Relaxed point defects in CaTiB2O6 (R-3)

Each is one defect in a periodic cell, named by the atoms that it adds and removes. Nearby atoms may have rearranged, and its site needn't be the most stable one. Unless it was free, the lattice is the bulk crystal's, which may come from another functional.

One interstitial Cu atom (B16Ca8CuO48Ti8, charge +1), loosely relaxed in r2SCAN:
81
Lattice="-4.8162 -8.3418 0 -9.6323 0 0 -4.8162 -2.7806 -10.4026" pbc="T T T"
Ca -14.431 -11.107 -10.387
Ca -16.828 -6.979 -10.383
Ca -12.075 -6.946 -10.39
B -16.855 -9.736 -8.965
O -13.379 -9.544 -8.954
O -8.575 -9.514 -9.015
O -15.991 -8.663 -8.968
O -11.182 -8.647 -9.015
O -13.937 -6.838 -8.951
O -9.093 -6.81 -8.979
O -10.969 -5.352 -8.977
O -13.577 -4.483 -8.965
O -11.523 -2.667 -9.017
O -6.693 -2.673 -8.957
B -12.015 -9.736 -8.943
B -14.432 -5.555 -8.919
B -9.613 -5.542 -8.933
O -6.161 -5.359 -8.938
O -8.766 -4.454 -8.934
Ti -9.633 -8.316 -7.867
Ti -14.442 -8.362 -7.837
Ti -7.222 -4.178 -7.811
Ti -11.997 -4.148 -7.84
B -4.755 -2.716 -6.855
O -10.196 -9.831 -6.771
O -13.019 -2.84 -6.799
O -8.121 -8.033 -6.661
O -12.924 -7.949 -6.652
O -15.536 -7.213 -6.684
O -10.692 -7.127 -6.713
B -7.254 -6.972 -6.705
B -12.042 -6.895 -6.716
O -7.713 -5.677 -6.652
O -12.538 -5.613 -6.653
O -10.445 -3.862 -6.664
O -5.549 -3.862 -6.68
B -9.58 -2.799 -6.671
O -14.882 -9.852 -6.639
O -8.216 -2.997 -6.611
Ca -16.775 -9.695 -5.225
Ca -12.169 -9.612 -5.224
Ca -14.439 -5.824 -5.225
Ca -9.64 -5.613 -5.216
Cu -5.109 -3.089 -4.868
O -6.154 -8.119 -3.769
O -13.539 -7.368 -3.757
O -8.747 -7.345 -3.774
O -11.545 -5.487 -3.764
O -6.724 -5.426 -3.759
O -4.297 -1.374 -3.762
B -14.447 -8.394 -3.696
B -9.609 -8.416 -3.734
O -10.963 -8.202 -3.749
B -12.086 -4.224 -3.706
B -7.317 -4.189 -3.66
O -3.835 -4.095 -3.685
O -8.675 -4.047 -3.72
O -11.284 -3.112 -3.721
O -9.188 -1.349 -3.745
O -6.541 -3.039 -3.569
Ti -12.005 -6.986 -2.591
Ti -7.226 -6.955 -2.608
Ti -9.699 -2.83 -2.582
Ti -4.845 -2.808 -2.379
O -12.567 -8.48 -1.462
O -7.749 -8.46 -1.459
O -10.455 -6.688 -1.464
O -5.642 -6.69 -1.485
O -13.064 -5.789 -1.451
O -8.262 -5.764 -1.46
B -9.626 -5.591 -1.482
B -4.79 -5.622 -1.466
O -10.163 -4.326 -1.427
O -5.313 -4.338 -1.371
O -8.131 -2.49 -1.421
O -3.289 -2.464 -1.352
O -10.708 -1.608 -1.432
O -5.907 -1.625 -1.351
B -7.28 -1.42 -1.448
B -2.422 -1.385 -1.448
Ca -9.627 -0.023 -0.008

One interstitial Cu atom (B16Ca8CuO48Ti8, charge +3), loosely relaxed in r2SCAN:
81
Lattice="-4.8162 -8.3418 0 -9.6323 0 0 -4.8162 -2.7806 -10.4026" pbc="T T T"
Ca -16.744 -6.98 -10.356
Ca -12.123 -7.036 -10.372
Ca -14.421 -2.787 -10.383
O -10.922 -5.406 -9.064
O -11.488 -2.679 -9.056
O -13.954 -6.808 -8.974
O -9.003 -6.805 -8.986
B -9.57 -5.55 -8.988
O -8.743 -4.444 -8.981
B -16.82 -9.754 -8.948
B -11.964 -9.728 -8.866
O -13.323 -9.51 -8.94
O -8.546 -9.541 -8.941
O -15.96 -8.678 -8.947
O -11.105 -8.655 -8.896
B -14.413 -5.517 -8.878
O -13.566 -4.445 -8.905
O -6.639 -2.666 -8.869
O -6.14 -5.318 -8.846
Ti -9.525 -8.225 -7.857
Ti -11.875 -4.187 -7.904
Ti -14.424 -8.313 -7.844
Ti -7.277 -4.183 -7.818
B -4.556 -2.803 -6.893
O -12.864 -2.917 -6.805
O -12.868 -7.89 -6.731
O -10.611 -7.128 -6.693
B -11.96 -6.87 -6.743
B -7.191 -6.927 -6.653
O -12.426 -5.584 -6.671
O -10.349 -3.842 -6.742
B -9.505 -2.769 -6.681
O -9.973 -9.899 -6.643
O -14.783 -9.814 -6.58
O -8.045 -8.007 -6.634
O -15.469 -7.157 -6.645
O -7.691 -5.642 -6.608
O -8.139 -2.957 -6.587
O -5.478 -3.798 -6.467
Ca -16.715 -9.712 -5.255
Ca -12.549 -9.449 -5.196
Ca -14.339 -5.718 -5.193
Ca -9.687 -5.544 -5.195
Cu -5.391 -2.496 -5.045
O -4.46 -1.33 -3.942
B -9.762 -8.339 -3.81
O -11.102 -8.158 -3.844
O -11.693 -5.466 -3.782
O -6.279 -8.144 -3.73
O -13.658 -7.361 -3.735
O -8.856 -7.335 -3.727
O -6.712 -5.454 -3.743
B -12.142 -4.168 -3.718
B -7.282 -4.227 -3.72
O -8.622 -4 -3.726
O -3.889 -3.928 -3.747
O -11.268 -3.115 -3.718
O -6.468 -3.054 -3.696
B -14.573 -8.37 -3.623
O -9.308 -1.322 -3.641
Ti -12.101 -6.969 -2.584
Ti -7.278 -6.97 -2.586
Ti -9.689 -2.838 -2.533
Ti -4.817 -2.881 -2.328
O -12.588 -8.496 -1.486
O -10.537 -6.691 -1.499
B -9.68 -5.62 -1.502
O -5.872 -1.584 -1.461
B -7.257 -1.422 -1.487
O -7.748 -8.498 -1.446
O -5.712 -6.684 -1.439
O -13.126 -5.778 -1.423
O -8.328 -5.825 -1.438
B -4.85 -5.631 -1.432
O -10.176 -4.345 -1.449
O -8.073 -2.524 -1.447
O -3.273 -2.502 -1.386
B -2.4 -1.407 -1.419
O -5.376 -4.335 -1.349
O -10.698 -1.653 -1.336
Ca -9.601 -8.266 -0.013

One interstitial Cu atom (B16Ca8CuO48Ti8, charge -1), relaxed in r2SCAN:
81
Lattice="-4.8162 -8.3418 0 -9.6323 0 0 -4.8162 -2.7806 -10.4026" pbc="T T T"
Ca -14.431 -11.1 -10.38
Ca -16.848 -6.984 -10.379
Ca -12.071 -6.94 -10.386
B -16.859 -9.734 -8.954
B -12.03 -9.732 -8.952
O -13.392 -9.54 -8.954
O -8.584 -9.529 -8.99
O -16.012 -8.65 -8.957
O -11.198 -8.644 -9.014
O -13.932 -6.832 -8.952
O -9.082 -6.814 -8.965
O -10.993 -5.4 -8.969
O -6.173 -5.378 -9.002
O -13.594 -4.479 -8.984
O -8.814 -4.451 -8.96
O -11.518 -2.658 -9.01
O -6.711 -2.669 -8.983
B -14.448 -5.554 -8.948
B -9.63 -5.554 -8.944
Ti -14.447 -8.34 -7.822
Ti -9.643 -8.315 -7.834
Ti -12.015 -4.167 -7.832
Ti -7.232 -4.188 -7.824
B -4.811 -2.766 -6.851
O -10.251 -9.872 -6.76
O -13.064 -2.856 -6.766
O -15.535 -7.193 -6.653
O -10.692 -7.123 -6.658
B -7.26 -6.975 -6.676
B -12.045 -6.904 -6.675
O -7.738 -5.689 -6.65
O -10.463 -3.855 -6.653
O -5.573 -3.922 -6.735
B -9.593 -2.795 -6.672
O -14.901 -9.852 -6.649
O -8.109 -8.051 -6.613
O -12.906 -7.975 -6.647
O -12.556 -5.63 -6.611
O -8.236 -2.991 -6.604
Ca -16.73 -9.681 -5.221
Ca -12.158 -9.643 -5.214
Ca -14.467 -5.725 -5.214
Ca -9.63 -5.559 -5.216
Cu -4.845 -2.831 -4.828
O -10.956 -8.201 -3.755
O -6.165 -8.096 -3.772
O -13.557 -7.31 -3.775
O -8.783 -7.237 -3.758
O -6.688 -5.39 -3.752
O -9.181 -1.301 -3.768
B -14.45 -8.348 -3.715
B -9.592 -8.342 -3.72
O -11.497 -5.471 -3.747
B -12.054 -4.218 -3.708
B -7.259 -4.143 -3.702
O -3.802 -4.102 -3.679
O -8.619 -3.995 -3.749
O -11.267 -3.098 -3.749
O -6.465 -3.009 -3.665
O -4.202 -1.262 -3.707
Ti -12.007 -6.983 -2.589
Ti -7.228 -6.92 -2.596
Ti -9.669 -2.795 -2.587
Ti -4.817 -2.785 -2.347
O -12.608 -8.469 -1.454
O -5.642 -6.67 -1.465
B -9.633 -5.561 -1.463
O -10.676 -1.54 -1.453
O -7.752 -8.434 -1.441
O -10.457 -6.659 -1.427
O -13.068 -5.768 -1.441
O -8.27 -5.728 -1.433
B -4.793 -5.6 -1.447
O -10.169 -4.295 -1.432
O -8.087 -2.491 -1.435
O -5.904 -1.558 -1.356
B -7.271 -1.393 -1.441
B -2.395 -1.35 -1.442
O -5.322 -4.326 -1.345
O -3.229 -2.447 -1.346
Ca -14.447 -8.34 -0.006

One interstitial Cu atom (B16Ca8CuO48Ti8, atomic moments summing to 0.9 μB), loosely relaxed in r2SCAN:
81
Lattice="-4.8162 -8.3418 0 -9.6323 0 0 -4.8162 -2.7806 -10.4026" pbc="T T T"
Ca -16.855 -6.978 -10.384
Ca -12.064 -6.934 -10.399
Ca -9.598 -2.785 -10.398
B -16.851 -9.742 -8.97
O -13.379 -9.546 -8.95
O -8.574 -9.519 -9.018
O -15.987 -8.671 -8.973
O -11.185 -8.641 -9.014
O -9.088 -6.812 -8.959
O -10.978 -5.38 -8.957
O -6.159 -5.378 -8.963
O -13.579 -4.489 -8.967
O -11.521 -2.674 -9.026
O -6.692 -2.67 -8.969
B -12.014 -9.736 -8.947
O -13.926 -6.846 -8.947
B -14.436 -5.565 -8.927
B -9.614 -5.542 -8.927
O -8.792 -4.449 -8.934
Ti -9.629 -8.314 -7.858
Ti -14.443 -8.362 -7.836
Ti -11.999 -4.162 -7.841
Ti -7.216 -4.181 -7.807
O -10.191 -9.839 -6.777
O -13.005 -2.837 -6.806
B -4.744 -2.727 -6.836
O -12.92 -7.961 -6.651
O -8.109 -8.048 -6.652
O -15.529 -7.214 -6.683
O -10.693 -7.135 -6.692
B -7.25 -6.976 -6.695
B -12.044 -6.901 -6.703
O -10.453 -3.863 -6.659
O -5.531 -3.877 -6.676
B -9.583 -2.801 -6.666
O -14.892 -9.854 -6.648
O -7.711 -5.686 -6.638
O -12.541 -5.621 -6.64
O -8.224 -2.992 -6.592
Ca -16.772 -9.708 -5.211
Ca -12.17 -9.618 -5.207
Ca -14.456 -5.805 -5.215
Ca -9.635 -5.605 -5.219
Cu -5.103 -3.057 -4.861
O -10.963 -8.2 -3.751
O -6.159 -8.108 -3.791
O -13.541 -7.36 -3.777
O -8.761 -7.325 -3.782
O -11.527 -5.493 -3.756
O -4.292 -1.361 -3.788
O -9.195 -1.343 -3.769
B -14.45 -8.387 -3.714
B -9.606 -8.409 -3.748
O -6.725 -5.412 -3.748
B -12.086 -4.232 -3.722
B -7.325 -4.174 -3.676
O -8.69 -4.061 -3.712
O -3.826 -4.111 -3.735
O -11.279 -3.12 -3.722
O -6.575 -3.014 -3.61
Ti -12.012 -6.99 -2.596
Ti -7.227 -6.953 -2.61
Ti -9.694 -2.817 -2.578
Ti -4.848 -2.801 -2.378
O -12.585 -8.472 -1.474
O -7.756 -8.464 -1.481
O -10.463 -6.682 -1.455
O -5.641 -6.698 -1.481
O -13.068 -5.791 -1.465
B -9.631 -5.586 -1.471
B -4.798 -5.618 -1.459
O -10.682 -1.569 -1.453
O -8.268 -5.764 -1.447
O -10.166 -4.321 -1.411
O -8.13 -2.484 -1.421
B -7.273 -1.41 -1.436
B -2.411 -1.392 -1.445
O -5.317 -4.345 -1.341
O -3.231 -2.478 -1.328
O -5.917 -1.594 -1.304
Ca -9.626 -0.027 -0.011

One interstitial Cu atom (B16Ca8CuO48Ti8, charge +2, atomic moments summing to 1 μB), loosely relaxed in r2SCAN:
81
Lattice="-4.8162 -8.3418 0 -9.6323 0 0 -4.8162 -2.7806 -10.4026" pbc="T T T"
Ca -16.785 -6.982 -10.363
Ca -12.094 -6.994 -10.378
B -16.829 -9.743 -8.96
O -8.552 -9.529 -8.981
O -15.966 -8.668 -8.953
O -13.936 -6.824 -8.966
O -9.034 -6.816 -8.961
B -9.571 -5.552 -8.95
O -10.925 -5.381 -9.024
O -13.555 -4.466 -8.952
O -11.491 -2.669 -9.047
B -11.98 -9.735 -8.891
O -13.342 -9.531 -8.938
O -11.135 -8.652 -8.936
B -14.41 -5.534 -8.905
O -6.137 -5.339 -8.891
O -8.733 -4.455 -8.947
O -6.653 -2.671 -8.9
Ti -11.919 -4.165 -7.885
Ti -14.427 -8.327 -7.841
Ti -9.565 -8.283 -7.842
Ti -7.225 -4.189 -7.799
B -4.642 -2.785 -6.904
O -12.93 -2.883 -6.817
O -10.063 -9.879 -6.682
O -12.879 -7.906 -6.712
O -15.486 -7.18 -6.652
O -10.634 -7.123 -6.695
B -7.208 -6.952 -6.664
B -11.982 -6.871 -6.735
O -12.462 -5.588 -6.669
O -10.386 -3.841 -6.711
B -9.524 -2.78 -6.676
O -14.798 -9.823 -6.59
O -8.065 -8.027 -6.633
O -7.693 -5.663 -6.618
O -5.495 -3.847 -6.566
O -8.162 -2.983 -6.593
Ca -16.723 -9.712 -5.24
Ca -12.431 -9.501 -5.199
Ca -14.39 -5.709 -5.212
Ca -9.667 -5.556 -5.193
Cu -5.275 -2.558 -4.977
B -9.686 -8.356 -3.764
O -11.038 -8.175 -3.811
O -13.616 -7.355 -3.763
O -11.66 -5.461 -3.781
O -4.36 -1.327 -3.83
B -14.534 -8.364 -3.653
O -6.241 -8.117 -3.743
O -8.824 -7.299 -3.736
O -6.724 -5.429 -3.739
B -12.145 -4.174 -3.722
B -7.292 -4.188 -3.686
O -8.646 -4.005 -3.722
O -3.893 -3.961 -3.75
O -11.285 -3.108 -3.714
O -9.28 -1.321 -3.676
O -6.485 -3.043 -3.633
Ti -12.059 -6.971 -2.6
Ti -7.27 -6.942 -2.598
Ti -9.697 -2.837 -2.551
Ti -4.833 -2.847 -2.338
O -12.585 -8.483 -1.489
O -7.757 -8.476 -1.456
O -10.508 -6.686 -1.486
O -5.686 -6.682 -1.455
B -9.664 -5.603 -1.486
B -7.274 -1.416 -1.472
O -13.102 -5.777 -1.444
O -8.306 -5.788 -1.43
B -4.826 -5.627 -1.445
O -10.182 -4.333 -1.437
O -8.104 -2.504 -1.431
O -3.283 -2.481 -1.371
O -10.707 -1.628 -1.377
O -5.893 -1.597 -1.405
B -2.413 -1.389 -1.434
O -5.344 -4.332 -1.349
Ca -9.599 -8.293 0
Ca -9.613 -0.01 0
